Relaxed structures: YOBr on PtTe2

In the stack, the two sheets are strained by up to about 3% to share a cell.

The stack (Br22O22Pt12Te24Y22), relaxed in r2SCAN+rVV10:
102
Lattice="11.9788 0 0 -3.7901 13.5045 0 0 0 26.1398" pbc="T T F"
Te 1.999 1.112 6.993
Te 5.997 1.108 6.99
Te 9.992 1.113 6.992
Te 0.062 4.487 6.997
Te 4.049 4.485 6.997
Te 8.045 4.481 6.994
Te -1.89 7.852 6.992
Te 2.105 7.859 6.996
Te 6.093 7.858 6.995
Te 0.156 11.231 6.988
Te 4.151 11.238 6.991
Te 8.137 11.237 6.99
Pt -0.001 0 8.407
Pt 7.99 0.004 8.401
Pt 2.049 3.376 8.414
Pt 6.041 3.374 8.406
Pt 10.038 3.38 8.408
Pt 8.085 6.748 8.406
Pt 0.103 6.754 8.411
Pt 4.093 6.751 8.414
Pt -1.849 10.124 8.397
Pt 2.149 10.131 8.404
Pt 6.138 10.128 8.406
Pt 0.202 13.502 8.396
Te 0.05 2.267 9.828
Te 4.042 2.258 9.817
Te 8.04 2.272 9.815
Te 2.093 5.646 9.833
Te 6.083 5.641 9.825
Te 10.078 5.651 9.824
Te 0.14 9.03 9.814
Te 4.136 9.022 9.826
Te 8.123 9.016 9.813
Te -1.801 12.386 9.805
Te 2.197 12.404 9.804
Te 6.188 12.395 9.821
Br 10.48 0.787 13.557
Br 6.858 2.007 13.568
Br 3.253 3.249 13.569
Br -0.352 4.465 13.559
Br 8.017 5.695 13.559
Br 4.404 6.921 13.557
Br 0.8 8.139 13.574
Br 9.176 9.385 13.572
Br 5.553 10.602 13.557
Br 1.933 11.821 13.584
Br -1.672 13.074 13.583
Y 4.493 0.785 15.225
Y 0.883 2.013 15.221
Y 9.251 3.24 15.221
Y 5.637 4.468 15.221
Y 2.027 5.694 15.22
Y -1.584 6.921 15.222
Y 6.781 8.149 15.221
Y 3.171 9.376 15.222
Y -0.44 10.604 15.225
Y 7.926 11.833 15.223
Y 4.316 13.06 15.223
O 0.309 0.171 16.343
O 8.677 1.398 16.341
O 5.066 2.626 16.343
O 1.454 3.853 16.344
O 9.821 5.081 16.342
O 6.211 6.309 16.342
O 2.599 7.536 16.344
O -1.013 8.763 16.344
O 7.354 9.992 16.341
O 3.745 11.219 16.343
O 0.131 12.447 16.346
O 6.3 0.17 16.356
O 2.688 1.399 16.357
O 11.055 2.626 16.353
O 7.444 3.853 16.354
O 3.833 5.082 16.356
O 0.221 6.308 16.355
O 8.587 7.536 16.354
O 4.977 8.763 16.354
O 1.365 9.991 16.357
O -2.247 11.22 16.356
O 6.121 12.447 16.355
Y 10.483 0.785 17.476
Y 6.872 2.012 17.476
Y 3.26 3.24 17.477
Y -0.351 4.467 17.476
Y 8.016 5.694 17.476
Y 4.404 6.922 17.477
Y 0.793 8.149 17.477
Y 9.16 9.377 17.476
Y 5.549 10.605 17.477
Y 1.938 11.833 17.476
Y -1.675 13.061 17.477
Br 4.494 0.786 19.134
Br 0.882 2.011 19.134
Br 9.25 3.239 19.133
Br 5.638 4.466 19.133
Br 2.026 5.695 19.134
Br -1.585 6.922 19.133
Br 6.781 8.149 19.133
Br 3.172 9.379 19.133
Br -0.44 10.606 19.134
Br 7.926 11.833 19.134
Br 4.314 13.061 19.133
